Relaxed structures from a DFT study of interstitial C near the interface of SiO2 on 4H-SiC(11-20)

They can include metastable forms and reference structures, such as a clean host or a free molecule. Learned potentials proposed many of the starting structures, and made any amorphous part.

A periodic cell (C161H8O114Si212, charge +2), relaxed in HSE06:
495
Lattice="10.6618 10.0772 0 -10.6618 10.0772 0 0.455 0.5969 26.1351" pbc="T T T"
C -2.557 12.19 0.543
C 8.104 12.188 0.543
C -4.247 9.519 0.619
C 6.415 9.517 0.622
Si -7.861 10.227 0.632
Si 2.8 10.226 0.628
C 2.825 12.149 0.591
C -7.833 12.15 0.595
Si 4.572 5.186 0.739
C -6.113 7.074 0.668
C 4.552 7.073 0.672
Si -4.32 7.619 0.676
Si 6.343 7.618 0.675
Si -2.545 10.285 0.729
Si 8.117 10.284 0.729
Si 4.57 15.262 0.734
Si 1.026 2.633 0.778
C 0.936 4.528 0.793
C -4.328 4.593 0.837
Si -0.739 5.349 0.803
C -0.61 7.217 0.759
C -9.582 9.511 0.761
C 1.079 9.509 0.757
Si 1.022 12.707 0.768
Si -4.331 12.8 0.785
Si 6.33 12.801 0.783
C 0.934 14.603 0.789
C -4.326 14.67 0.841
Si -0.739 15.426 0.804
C -0.611 17.295 0.755
Si 1.177 7.666 0.902
Si 1.174 17.745 0.904
Si -1.64 2.726 2.146
Si -1.64 12.803 2.147
Si 0.127 0.168 2.231
C -3.39 7.106 2.234
C 7.273 7.104 2.233
Si -1.614 7.768 2.245
C -6.988 9.613 2.204
C 3.674 9.613 2.202
C -1.647 9.655 2.241
C 9.016 9.655 2.24
Si -5.213 10.222 2.167
Si 0.127 10.244 2.229
Si 5.448 10.222 2.167
Si -6.963 12.741 2.193
Si 3.697 12.74 2.189
Si -1.614 17.846 2.244
C 0.121 2.052 2.271
C 3.685 4.547 2.256
C -1.634 4.616 2.283
Si -3.411 5.222 2.321
Si 1.913 5.158 2.299
Si -6.943 7.709 2.256
Si 3.721 7.71 2.258
C -5.2 12.11 2.271
C 0.12 12.128 2.264
C 5.46 12.109 2.268
C 3.684 14.624 2.252
C -1.633 14.694 2.286
Si 1.912 15.234 2.297
Si -3.41 15.298 2.324
C 1.987 7.028 2.385
C 1.985 17.104 2.385
C -4.305 9.614 3.731
C 6.358 9.613 3.731
Si 2.8 10.241 3.75
C -7.867 12.133 3.748
C 2.793 12.133 3.745
C -2.527 12.163 3.729
C 8.134 12.162 3.728
Si 1.014 2.677 3.798
C -4.313 4.569 3.824
C 1.018 4.558 3.829
Si -0.749 5.211 3.813
Si 4.58 5.197 3.79
C -6.048 7.096 3.782
C -0.744 7.112 3.793
C 4.615 7.096 3.784
Si -4.281 7.729 3.771
Si 1.037 7.716 3.829
Si 6.381 7.729 3.77
C -9.633 9.606 3.771
C 1.028 9.606 3.769
Si -7.86 10.241 3.751
Si -2.535 10.27 3.764
Si 8.127 10.27 3.762
Si -4.309 12.756 3.789
Si 1.013 12.753 3.795
Si 6.351 12.756 3.786
C -4.311 14.646 3.828
C 1.017 14.634 3.829
Si -0.748 15.287 3.817
Si 4.579 15.273 3.787
C -0.743 17.188 3.794
Si 1.038 17.793 3.83
Si 0.135 0.166 5.307
C 0.129 2.056 5.331
Si -1.643 2.692 5.291
C -1.642 4.578 5.338
C 3.691 4.571 5.327
Si -3.417 5.206 5.339
Si 1.917 5.201 5.342
C -3.406 7.102 5.317
C 7.258 7.102 5.318
Si -6.96 7.721 5.309
Si -1.636 7.732 5.318
Si 3.702 7.721 5.309
C -6.971 9.61 5.296
C -1.647 9.623 5.305
C 3.69 9.61 5.295
C 9.016 9.622 5.303
Si -5.197 10.242 5.284
Si 0.133 10.242 5.307
Si 5.464 10.242 5.282
C -5.197 12.134 5.323
C 0.129 12.133 5.329
C 5.463 12.134 5.32
Si -6.975 12.758 5.293
Si -1.643 12.767 5.293
Si 3.686 12.758 5.29
C 3.688 14.647 5.325
C -1.641 14.655 5.345
Si -3.416 15.283 5.342
Si 1.916 15.277 5.342
Si -1.636 17.809 5.318
C 1.926 7.096 5.354
C 1.926 17.172 5.356
C -6.074 7.098 6.847
C 4.59 7.098 6.847
Si -4.3 7.726 6.843
Si 6.361 7.726 6.84
C -4.309 9.615 6.834
C 6.353 9.614 6.832
Si -7.861 10.244 6.832
Si -2.534 10.248 6.837
Si 2.798 10.242 6.831
Si 8.128 10.25 6.831
C -7.865 12.137 6.837
C -2.534 12.143 6.841
C 2.796 12.136 6.835
C 8.127 12.142 6.838
Si 1.02 2.685 6.86
C -4.307 4.574 6.871
C 1.026 4.573 6.877
Si -0.748 5.209 6.86
Si 4.583 5.204 6.856
C -0.744 7.105 6.857
Si 1.032 7.725 6.867
C -9.638 9.614 6.852
C 1.022 9.614 6.85
Si -4.311 12.762 6.854
Si 1.02 12.76 6.859
Si 6.35 12.763 6.85
C 1.025 14.649 6.881
C -4.305 14.651 6.878
Si -0.747 15.284 6.867
Si 4.581 15.281 6.853
C -0.742 17.18 6.86
Si 1.033 17.803 6.869
C 0.128 2.064 8.407
Si -1.646 2.692 8.374
C -1.637 4.579 8.393
C 3.696 4.573 8.397
Si -3.413 5.209 8.393
Si 1.921 5.205 8.402
C -3.408 7.103 8.383
C 1.925 7.101 8.402
C 7.256 7.102 8.385
Si -6.962 7.724 8.373
Si -1.634 7.729 8.382
Si 3.697 7.723 8.371
C -6.975 9.612 8.376
C -1.647 9.618 8.379
C 3.686 9.611 8.376
C 9.017 9.616 8.374
Si -5.2 10.245 8.371
Si 0.129 10.246 8.381
Si 5.459 10.246 8.364
C -5.201 12.14 8.396
C 0.127 12.14 8.405
C 5.459 12.139 8.392
Si -6.978 12.761 8.371
Si -1.647 12.764 8.38
Si 3.682 12.761 8.368
C 3.691 14.649 8.395
C -1.637 14.654 8.409
Si -3.412 15.283 8.4
Si 1.919 15.282 8.405
C 1.923 17.178 8.406
Si -1.636 17.807 8.376
Si 0.132 20.327 8.38
Si 1.017 2.691 9.943
C -4.301 4.577 9.935
C 1.035 4.576 9.946
Si -0.739 5.212 9.914
Si 4.589 5.202 9.926
C -6.069 7.097 9.903
C -0.734 7.105 9.918
C 4.596 7.096 9.904
Si -4.293 7.728 9.91
Si 1.036 7.727 9.926
Si 6.362 7.731 9.9
C -9.647 9.621 9.929
C -4.316 9.618 9.917
C 1.014 9.619 9.925
C 6.347 9.618 9.912
Si -7.868 10.244 9.906
Si -2.539 10.244 9.907
Si 2.789 10.241 9.905
Si 8.12 10.255 9.888
C -7.873 12.136 9.905
C -2.541 12.143 9.923
C 2.787 12.133 9.901
C 8.12 12.145 9.918
Si -4.317 12.762 9.932
Si 1.015 12.761 9.94
Si 6.344 12.768 9.926
C -4.294 14.653 9.948
Si -0.74 15.278 9.933
Si 4.586 15.281 9.922
C -0.729 17.175 9.922
Si 1.043 17.809 9.928
C 1.031 14.651 9.957
Si -1.655 2.71 11.441
C -1.623 4.588 11.448
C -3.381 7.108 11.443
C 7.284 7.105 11.448
Si -6.951 7.715 11.425
Si -1.608 7.73 11.45
Si 3.705 7.713 11.422
C -6.986 9.604 11.449
C -1.656 9.618 11.444
C 3.676 9.601 11.449
C 9.006 9.628 11.435
Si -5.22 10.25 11.446
Si 5.43 10.258 11.431
Si -6.993 12.757 11.43
Si 3.667 12.758 11.424
Si -1.625 17.826 11.402
C 0.111 2.084 11.512
C 3.708 4.563 11.469
Si -3.402 5.213 11.457
Si 1.936 5.207 11.475
C 1.938 7.099 11.46
Si 0.12 10.249 11.457
C -5.219 12.145 11.477
C 5.442 12.147 11.474
C 0.11 12.152 11.505
Si -1.659 12.758 11.452
C 3.695 14.64 11.466
C -1.621 14.655 11.493
Si -3.401 15.278 11.474
Si 1.934 15.284 11.481
C 1.93 17.179 11.469
Si 0.127 20.345 11.456
C -6.016 7.041 12.904
C 4.656 7.035 12.912
Si 6.36 7.755 12.924
Si 8.048 10.301 12.903
C -7.925 12.114 12.915
C 2.735 12.11 12.908
C -4.283 4.582 13.014
Si -0.708 5.23 12.961
Si 4.604 5.154 13.013
C -0.702 7.108 12.994
Si -4.277 7.738 12.953
Si 1.08 7.732 13.004
C -4.368 9.628 12.987
C 1.006 9.607 12.988
C 6.299 9.639 12.971
Si -7.889 10.238 12.975
Si -2.587 10.205 12.968
Si 2.766 10.228 12.978
C -2.593 12.112 12.973
C 8.079 12.164 12.973
Si -4.344 12.755 13.028
Si 1.02 12.781 13.04
Si 6.321 12.786 13.021
C -4.261 14.65 13.048
Si 4.604 15.242 12.998
Si -0.703 15.281 13.006
C -0.689 17.177 13.022
Si 1.106 17.83 13.013
C 0.998 19.697 13.002
Si 1.02 2.73 13.058
C 1.086 4.623 13.05
C 1.082 14.693 13.081
Si -1.796 17.981 14.182
Si -1.682 2.741 14.436
Si -6.794 7.687 14.404
Si 3.86 7.694 14.406
C -1.676 9.538 14.443
C 8.954 9.664 14.401
Si -7.092 12.68 14.435
Si -1.706 12.712 14.426
Si 3.573 12.676 14.424
C -1.623 4.614 14.471
Si -3.377 5.304 14.495
C -3.405 7.162 14.504
C 2.082 7.212 14.538
C 7.292 7.162 14.544
Si -1.642 7.685 14.512
C -6.963 9.53 14.482
C 3.713 9.532 14.484
Si 0.036 10.175 14.469
Si 10.702 10.234 14.485
C 0.046 12.072 14.542
C 5.36 12.133 14.55
Si -3.371 15.363 14.536
C 0.069 2.042 14.594
C 3.732 4.506 14.591
Si 1.993 5.331 14.598
Si -5.222 10.225 14.58
Si 5.435 10.245 14.557
C -5.305 12.126 14.564
C -1.603 14.646 14.566
C 3.739 14.575 14.587
Si 2.034 15.395 14.596
C 2.074 17.271 14.55
H -2.169 9.901 15.35
H 8.418 9.98 15.3
H -7.774 12.183 15.646
H 2.88 12.168 15.626
O -5.908 7.287 15.746
O 4.785 7.299 15.739
O 0.963 5.061 15.822
O -0.958 6.924 15.838
O -7.677 9.533 15.764
O -4.464 9.474 15.829
O 0.563 9.482 15.846
O 3.06 9.484 15.793
O 6.221 9.509 15.806
O -5.138 12.8 15.838
O 0.452 19.427 15.81
O -4.229 5.01 15.857
Si -0.643 5.317 15.908
O -2.233 12.205 15.921
O 0.286 12.498 15.939
O 5.48 12.766 15.85
O -4.23 15.128 15.894
O 1.039 15.098 15.895
O 0.34 2.433 15.979
Si -4.363 7.829 15.984
Si 6.294 7.881 16.003
Si 1.781 8.416 15.967
O 8.465 12.411 15.954
Si -5.675 14.367 15.994
Si 4.999 14.351 15.995
Si -0.521 14.854 16.023
Si 1.775 18.494 15.954
Si -0.971 2.81 16.939
Si -1.033 12.489 16.976
O -1.061 4.427 17.204
C -0.922 16.411 17.279
O 4.348 4.608 17.421
O -3.722 7.505 17.438
O 1.641 7.643 17.36
O 6.991 7.587 17.439
O -1.028 14.092 17.351
O 4.351 14.663 17.423
O 1.607 17.724 17.356
O -0.956 2.078 18.339
O -1.055 16.818 18.302
O -1.051 11.737 18.352
Si -3.512 8.12 18.941
Si 1.7 7.797 18.969
Si 7.132 8.223 18.96
O -2.069 8.865 19.019
O 8.537 9.037 19.042
Si -6.123 14.368 18.99
Si 4.529 14.364 18.997
Si 1.705 17.953 18.968
O 5.79 9.088 19.141
O 3.273 8.047 19.238
O -7.383 8.104 19.2
O -4.818 9.056 19.151
O -6.704 12.921 19.294
O 4.04 12.878 19.301
O -4.552 14.383 19.336
O 0.575 19.061 19.329
O 0.595 8.908 19.388
O 6.081 14.467 19.394
O 3.652 10.439 19.644
O -6.92 10.473 19.636
O 1.39 6.462 19.834
O 3.647 15.39 19.848
O 1.359 16.628 19.832
Si -1.33 2.189 19.909
O 3.758 5.362 19.877
Si 4.355 9.041 19.884
Si -6.259 9.052 19.87
Si -1.383 12.064 19.931
Si -0.852 19.389 20.045
O 7.202 7.127 20.129
Si -0.853 9.159 20.07
O -2.909 12.52 20.093
O 7.778 12.607 20.096
O -3.495 7.085 20.167
O 1.726 12.127 20.238
O 1.708 1.986 20.282
Si -7.362 11.847 20.273
Si 3.306 11.844 20.27
O 9.701 10.834 20.515
O -1.022 10.671 20.613
O -0.509 13.232 20.605
Si -3.781 13.771 20.624
O -0.466 3.283 20.709
Si 6.865 13.806 20.651
Si 2.476 5.718 20.792
Si 2.406 15.814 20.782
Si 0.999 3.004 21.319
Si 0.951 13.085 21.278
O -2.918 14.965 21.266
O 1.795 4.402 21.401
O -2.938 4.885 21.355
O -0.95 8.314 21.427
O -6.094 8.65 21.419
O 4.583 8.666 21.431
O 1.63 14.542 21.374
O -0.933 18.547 21.404
Si -3.521 6.36 21.614
Si -3.479 16.446 21.568
O -4.816 13.319 21.749
O 5.821 13.299 21.744
O -6.922 11.893 21.819
O 3.72 11.877 21.823
O 3.026 6.626 22.015
O 2.987 16.702 22.003
O 5.67 6.385 22.143
O -5.049 6.353 22.155
Si -6.284 7.37 22.391
Si 4.413 7.377 22.396
Si -5.636 12.304 22.684
Si 5.012 12.29 22.686
O -2.526 17.084 22.699
O 0.999 2.33 22.795
O -2.617 7.014 22.778
O 0.971 12.424 22.759
Si -1.671 18.445 22.835
Si -1.693 8.332 22.86
O -4.742 11.019 23.009
O 5.906 11.007 23.014
O -2.658 9.586 23.15
O 7.98 9.574 23.16
O -6.285 7.884 23.914
O 4.41 7.879 23.924
Si -3.454 10.744 23.948
O -0.543 8.259 23.998
Si 7.195 10.742 23.953
O -2.568 12.103 23.96
O 8.085 12.098 23.961
O -6.104 13.009 24.044
O 4.552 12.998 24.046
O -0.529 18.358 23.981
O -0.621 3.774 24.082
O -0.623 13.862 24.074
Si 0.859 3.139 24.185
Si 0.856 13.222 24.163
O 2.232 14.089 24.341
O 2.23 4.015 24.363
O -3.068 4.552 24.469
O -3.068 14.634 24.465
Si -2.014 3.3 24.778
Si -2.011 13.383 24.779
Si 3.646 3.667 25.139
Si 3.642 13.742 25.134
Si -6.708 8.343 25.393
Si 3.961 8.341 25.394
Si -0.362 8.97 25.43
O -4.174 10.47 25.402
O 6.482 10.471 25.409
Si -0.359 19.052 25.424
Si -2.892 5.785 25.533
O -3.212 7.405 25.492
O 7.448 7.403 25.484
O -6.79 9.979 25.498
O 3.872 9.977 25.496
O -1.513 10.105 25.548
O 9.147 10.104 25.547
Si -2.893 15.862 25.536
O 0.768 2.448 25.649
O 4.318 5.092 25.558
O 0.964 9.944 25.552
O 0.77 12.528 25.629
O 4.314 15.168 25.554
O 0.965 20.026 25.556
O -1.285 5.642 25.708
O 2.475 7.736 25.721
O -1.287 15.717 25.711
O 2.469 17.815 25.724
H -4.647 12.96 25.756
H 6.013 12.961 25.754
H 1.915 5.525 26.058
H 1.914 15.603 26.055

A periodic cell (C161H8O114Si212, charge +1, net moment 1 μB), relaxed in HSE06:
495
Lattice="10.6618 10.0772 0 -10.6618 10.0772 0 0.455 0.5969 26.1351" pbc="T T T"
C -2.558 12.187 0.542
C 8.104 12.188 0.542
C -4.246 9.515 0.623
C 6.415 9.516 0.621
Si -7.863 10.225 0.633
Si 2.799 10.225 0.632
C -7.835 12.148 0.596
C 2.827 12.149 0.596
Si 4.573 5.183 0.735
C -6.112 7.073 0.668
C 4.551 7.072 0.667
Si -4.32 7.617 0.678
Si 6.343 7.616 0.674
Si -2.545 10.283 0.731
Si 8.117 10.283 0.73
Si 4.572 15.262 0.738
Si 1.025 2.632 0.779
C 0.935 4.528 0.793
C -4.326 4.592 0.838
Si -0.739 5.348 0.804
C -0.611 7.217 0.757
C -9.584 9.51 0.76
C 1.077 9.51 0.759
Si 1.026 12.71 0.783
Si -4.331 12.799 0.785
Si 6.331 12.8 0.784
C 0.936 14.605 0.795
C -4.325 14.668 0.837
Si -0.739 15.425 0.804
C -0.612 17.294 0.754
Si 1.175 7.666 0.903
Si 1.173 17.743 0.904
Si -1.641 2.725 2.148
Si -1.641 12.802 2.149
Si 0.126 0.168 2.232
C -3.39 7.104 2.234
C 7.272 7.104 2.232
Si -1.615 7.768 2.246
C -6.988 9.612 2.204
C 3.673 9.612 2.203
C -1.647 9.655 2.242
C 9.015 9.655 2.24
Si -5.214 10.221 2.169
Si 0.127 10.244 2.232
Si 5.448 10.221 2.168
Si -6.964 12.74 2.193
Si 3.698 12.741 2.194
Si -1.615 17.845 2.244
C 0.12 2.052 2.27
C 3.685 4.547 2.252
C -1.634 4.616 2.283
Si -3.411 5.221 2.324
Si 1.913 5.158 2.299
Si -6.943 7.709 2.258
Si 3.72 7.709 2.257
C -5.2 12.109 2.269
C 0.12 12.129 2.272
C 5.461 12.109 2.269
C 3.685 14.625 2.254
C -1.634 14.693 2.284
Si 1.913 15.235 2.301
Si -3.411 15.298 2.323
C 1.986 7.028 2.384
C 1.985 17.105 2.385
C -4.305 9.614 3.731
C 6.357 9.614 3.73
C -7.868 12.133 3.746
C 2.793 12.133 3.747
C -2.529 12.163 3.729
C 8.133 12.163 3.728
Si 1.013 2.677 3.8
C -4.313 4.569 3.825
C 1.017 4.559 3.827
Si -0.749 5.211 3.815
Si 4.579 5.197 3.788
C -6.048 7.096 3.782
C -0.744 7.112 3.793
C 4.614 7.097 3.781
Si -4.282 7.73 3.773
Si 1.037 7.717 3.83
Si 6.38 7.73 3.77
C -9.634 9.607 3.77
C 1.028 9.607 3.771
Si -7.861 10.242 3.753
Si 2.8 10.241 3.752
Si -2.535 10.27 3.766
Si 8.127 10.27 3.765
Si -4.311 12.756 3.79
Si 1.013 12.754 3.802
Si 6.351 12.756 3.789
C -4.313 14.646 3.824
C 1.017 14.635 3.829
Si -0.75 15.288 3.816
Si 4.579 15.274 3.79
C -0.744 17.189 3.791
Si 1.037 17.794 3.831
Si 0.133 0.167 5.31
C 0.128 2.057 5.33
Si -1.645 2.692 5.294
C -1.643 4.579 5.338
C 3.688 4.572 5.323
Si -3.418 5.207 5.341
Si 1.915 5.202 5.343
C -3.406 7.103 5.316
C 7.256 7.103 5.314
Si -6.961 7.722 5.311
Si -1.637 7.733 5.321
Si 3.701 7.722 5.31
C -6.973 9.611 5.296
C -1.648 9.624 5.305
C 3.689 9.611 5.295
C 9.014 9.624 5.303
Si -5.198 10.243 5.287
Si 0.133 10.244 5.311
Si 5.464 10.243 5.285
C -5.199 12.135 5.321
C 0.127 12.134 5.332
C 5.463 12.135 5.32
Si -6.977 12.759 5.294
Si -1.645 12.769 5.296
Si 3.685 12.759 5.294
C 3.688 14.649 5.324
C -1.643 14.656 5.34
Si -3.418 15.284 5.341
Si 1.915 15.279 5.345
Si -1.637 17.81 5.318
C 1.925 7.097 5.353
C 1.925 17.174 5.354
C -6.074 7.1 6.845
C 4.588 7.1 6.843
Si -4.301 7.728 6.844
Si 6.36 7.728 6.842
C -4.31 9.616 6.833
C 6.352 9.616 6.831
Si -7.863 10.245 6.836
Si 2.798 10.245 6.835
Si -2.535 10.25 6.841
Si 8.127 10.251 6.838
C -7.866 12.139 6.836
C -2.536 12.144 6.842
C 2.795 12.139 6.836
C 8.126 12.144 6.838
Si 1.018 2.686 6.863
C -4.308 4.576 6.871
C 1.024 4.574 6.875
Si -0.75 5.21 6.863
Si 4.58 5.206 6.854
C -0.745 7.107 6.857
Si 1.03 7.727 6.869
C -9.64 9.616 6.851
C 1.021 9.616 6.851
Si -4.313 12.764 6.856
Si 1.018 12.763 6.864
Si 6.349 12.764 6.854
C -4.308 14.653 6.871
C 1.023 14.652 6.878
Si -0.75 15.287 6.864
Si 4.581 15.283 6.856
C -0.745 17.183 6.854
Si 1.031 17.805 6.87
C 0.127 2.067 8.406
Si -1.648 2.693 8.38
C -1.64 4.58 8.393
C 3.691 4.575 8.391
Si -3.414 5.211 8.395
Si 1.917 5.208 8.402
C -3.409 7.105 8.382
C 1.922 7.104 8.4
C 7.253 7.105 8.379
Si -6.964 7.726 8.374
Si -1.636 7.731 8.385
Si 3.696 7.726 8.372
C -6.976 9.614 8.377
C -1.647 9.621 8.38
C 3.685 9.615 8.375
C 9.015 9.62 8.376
Si -5.201 10.247 8.373
Si 0.128 10.25 8.386
Si 5.46 10.248 8.371
Si 10.791 10.251 8.386
C -5.203 12.141 8.395
C 0.126 12.144 8.408
C 5.458 12.142 8.393
Si -6.98 12.763 8.373
Si -1.649 12.768 8.384
Si 3.682 12.764 8.372
C -1.641 14.656 8.397
C 3.69 14.652 8.393
Si -3.415 15.288 8.395
Si 1.917 15.286 8.404
C 1.922 17.181 8.402
Si -1.636 17.809 8.38
Si 1.014 2.692 9.946
C -4.302 4.58 9.935
C 1.03 4.58 9.942
Si -0.744 5.213 9.918
Si 4.585 5.207 9.922
C -6.069 7.1 9.9
C -0.737 7.108 9.919
C 4.593 7.1 9.897
Si -4.294 7.73 9.911
Si 1.033 7.731 9.927
Si 6.365 7.732 9.905
C -9.648 9.624 9.928
C -4.315 9.62 9.916
C 1.014 9.624 9.927
C 6.346 9.621 9.912
Si -7.87 10.245 9.912
Si -2.54 10.249 9.912
Si 2.791 10.245 9.909
Si 8.122 10.253 9.906
C -7.873 12.137 9.903
C -2.543 12.145 9.928
C 2.786 12.138 9.902
C 8.119 12.147 9.919
Si -4.319 12.767 9.933
Si 1.015 12.769 9.945
Si 6.344 12.769 9.931
C -4.301 14.656 9.935
C 1.028 14.657 9.949
Si -0.744 15.291 9.918
Si 4.586 15.284 9.923
C -0.737 17.184 9.914
Si 1.034 17.811 9.927
C -3.38 7.11 11.441
C 7.28 7.111 11.436
Si -6.955 7.718 11.425
Si 3.705 7.717 11.42
C -1.655 9.628 11.45
C 3.679 9.607 11.448
C 9.006 9.63 11.442
Si -5.22 10.255 11.447
Si 5.441 10.258 11.442
Si -6.994 12.76 11.43
Si 3.67 12.761 11.426
Si -1.615 17.823 11.435
C 0.111 2.086 11.508
Si -1.658 2.7 11.452
C -1.626 4.586 11.451
C 3.698 4.565 11.459
Si -3.403 5.213 11.46
Si 1.931 5.213 11.472
C 1.933 7.107 11.456
Si -1.61 7.738 11.453
C -6.983 9.607 11.452
Si 0.121 10.259 11.462
Si 10.783 10.265 11.464
C -5.215 12.148 11.479
C 5.443 12.149 11.475
C 0.11 12.161 11.513
Si -1.659 12.769 11.459
C 3.695 14.643 11.462
C -1.632 14.658 11.46
Si -3.41 15.293 11.458
Si 1.934 15.294 11.474
C 1.931 17.185 11.46
C -6.013 7.042 12.898
C 4.651 7.042 12.893
Si -4.277 7.744 12.949
Si 6.378 7.753 12.937
C -7.927 12.117 12.91
C 2.736 12.115 12.909
Si -0.708 15.321 12.947
C -4.284 4.578 13.016
C 1.084 4.629 13.046
Si -0.71 5.236 12.962
Si 4.594 5.165 12.998
C -0.704 7.118 12.995
Si 1.078 7.742 13.003
C -4.358 9.636 12.982
C 1.004 9.62 12.995
C 6.304 9.64 12.976
Si -7.896 10.238 12.982
Si -2.58 10.227 12.978
Si 2.771 10.233 12.979
Si 8.078 10.251 12.96
C -2.574 12.134 13.006
C 8.083 12.14 12.982
Si -4.337 12.768 13.032
Si 1.027 12.803 13.047
Si 6.33 12.774 13.026
C -4.283 14.654 13.017
Si 4.601 15.243 12.998
C -0.71 17.2 12.982
Si 1.077 17.83 13.004
C 0.999 19.703 13.001
Si 1.017 2.732 13.055
C 1.078 14.703 13.059
Si -1.685 2.742 14.432
Si -6.802 7.688 14.396
Si 3.862 7.691 14.39
C 8.983 9.595 14.439
Si -7.094 12.679 14.429
Si 3.577 12.674 14.427
Si -1.673 12.813 14.439
C -1.625 4.621 14.47
Si -3.376 5.309 14.491
C -3.401 7.169 14.498
C 2.08 7.217 14.529
C 7.262 7.18 14.49
Si -1.64 7.699 14.515
C -6.952 9.529 14.481
C 3.717 9.533 14.48
C -1.674 9.559 14.456
Si 0.038 10.199 14.481
Si 10.699 10.238 14.495
C -1.637 14.696 14.498
Si -3.401 15.404 14.486
C 2.07 17.284 14.538
Si -1.659 17.838 14.463
C 0.062 2.054 14.583
C 3.729 4.506 14.585
Si 1.993 5.335 14.592
Si -5.22 10.226 14.569
Si 5.447 10.232 14.565
C -5.305 12.126 14.559
C 0.064 12.107 14.577
C 5.362 12.128 14.556
C 3.727 14.577 14.588
Si 2.012 15.406 14.594
H 8.486 9.958 15.345
H -2.17 9.923 15.361
H -7.777 12.173 15.635
H 2.887 12.163 15.627
O -5.903 7.278 15.731
O 4.767 7.279 15.725
O 0.963 5.072 15.819
O -0.959 6.932 15.84
O -7.607 9.489 15.789
O -4.46 9.477 15.822
O 0.564 9.483 15.848
O 3.058 9.491 15.786
O 6.204 9.483 15.82
O -5.16 12.782 15.848
O 0.948 15.113 15.841
Si -0.61 15.516 15.779
O -0.922 17.093 15.784
O 0.556 19.558 15.845
O -4.231 5.018 15.852
Si -0.644 5.324 15.903
O 5.479 12.774 15.852
O -4.222 15.097 15.861
O 0.337 2.45 15.969
Si -4.367 7.831 15.97
Si 6.296 7.843 15.967
Si 1.788 8.42 15.955
O -2.185 12.406 15.992
O 0.384 12.449 15.992
O 8.459 12.427 15.954
Si -5.672 14.362 15.983
Si 4.996 14.359 15.987
Si 1.78 18.506 15.956
Si -0.972 2.82 16.93
Si -0.913 12.621 16.956
O -1.058 4.438 17.205
O 1.643 17.706 17.343
O 4.368 4.595 17.423
O -3.726 7.508 17.428
O 6.955 7.502 17.415
O 1.657 7.643 17.351
C -1.113 14.598 17.443
O 4.356 14.674 17.42
O -0.966 2.087 18.331
O -0.923 12.005 18.393
O -1.49 15.02 18.459
Si -3.515 8.118 18.928
Si 7.161 8.116 18.919
Si 1.716 17.883 18.947
Si 1.718 7.8 18.954
O -2.072 8.871 19.003
O 8.601 8.865 18.986
Si -6.117 14.348 18.988
Si 4.543 14.359 18.987
O 5.847 9.031 19.147
O -7.375 8.05 19.223
O 3.286 8.061 19.235
O -4.821 9.048 19.156
O -6.686 12.895 19.298
O 3.971 12.905 19.293
O 0.601 8.905 19.368
O -4.549 14.371 19.358
O 6.102 14.4 19.366
O 0.612 18.995 19.353
O -6.947 10.44 19.621
O 3.749 10.449 19.624
O 1.399 6.468 19.823
O 1.383 16.544 19.806
Si -1.339 2.133 19.899
O 3.75 5.335 19.877
Si -6.27 9.027 19.866
Si 4.405 9.025 19.869
O 3.729 15.414 19.87
Si -0.847 9.165 20.042
Si -1.342 12.13 19.978
Si -0.838 19.297 20.011
O 7.197 7.056 20.128
O -2.88 12.537 20.117
O 7.774 12.555 20.127
O -3.483 7.075 20.15
O 1.709 1.98 20.275
Si -7.364 11.82 20.262
Si 3.315 11.823 20.262
O 1.719 12.047 20.272
O 9.675 10.754 20.446
O -1.003 10.689 20.545
Si 6.873 13.777 20.648
O -0.485 3.215 20.73
O -0.477 13.247 20.734
Si -3.788 13.762 20.65
Si 2.469 5.708 20.783
Si 2.454 15.789 20.777
Si 0.994 2.986 21.318
O -2.938 4.873 21.337
Si 1.012 13.046 21.326
O -2.932 14.936 21.329
O 1.762 4.401 21.389
O -0.943 8.349 21.416
O -6.09 8.652 21.423
O 4.593 8.653 21.425
O 1.74 14.48 21.376
O -0.932 18.509 21.405
Si -3.511 6.352 21.598
Si -3.488 16.427 21.584
O 5.818 13.305 21.749
O -6.93 11.852 21.813
O 3.73 11.866 21.816
O -4.833 13.284 21.752
O 3.021 6.615 22.008
O 2.995 16.697 22.004
O -5.034 6.36 22.156
O 5.659 6.369 22.159
Si -6.277 7.369 22.39
Si 4.407 7.369 22.391
Si -5.653 12.272 22.687
Si 5.012 12.288 22.686
O -2.546 17.084 22.715
O 1.013 2.321 22.799
O -2.594 7.007 22.753
Si -1.686 8.335 22.848
O 1.025 12.39 22.807
Si -1.673 18.436 22.832
O -4.751 10.995 23.018
O 5.91 11.009 23.016
O -2.658 9.582 23.148
O 7.987 9.576 23.155
O -6.281 7.88 23.915
O 4.395 7.88 23.918
O -0.541 8.263 23.992
Si -3.458 10.734 23.952
Si 7.2 10.74 23.951
O -2.577 12.097 23.959
O 8.088 12.098 23.961
O -6.122 12.986 24.042
O 4.539 12.993 24.045
O -0.534 18.353 23.982
O -0.618 3.77 24.078
O -0.619 13.839 24.07
Si 0.862 3.137 24.184
Si 0.863 13.213 24.189
O 2.229 4.019 24.364
O 2.227 14.098 24.365
O -3.065 4.552 24.468
O -3.063 14.629 24.464
Si -2.011 3.299 24.778
Si -2.012 13.374 24.778
Si 3.644 3.661 25.139
Si 3.643 13.741 25.141
Si -6.707 8.341 25.393
Si 3.958 8.341 25.392
Si -0.363 8.97 25.428
O -4.175 10.464 25.406
O 6.484 10.469 25.406
Si -0.361 19.05 25.423
Si -2.891 5.784 25.535
O -3.212 7.404 25.49
O 7.451 7.401 25.486
O -6.792 9.977 25.498
O 3.87 9.977 25.497
O -1.517 10.102 25.547
O 9.147 10.103 25.546
Si -2.889 15.859 25.534
O 0.768 2.448 25.649
O 4.324 5.084 25.553
O 0.961 9.947 25.554
O 4.321 15.165 25.555
O 0.964 20.024 25.554
O -1.284 5.64 25.707
O 2.471 7.738 25.721
O 0.767 12.526 25.653
O -1.281 15.712 25.706
O 2.469 17.814 25.723
H -4.646 12.96 25.753
H 6.014 12.962 25.754
H 1.914 5.524 26.057
H 1.916 15.601 26.06
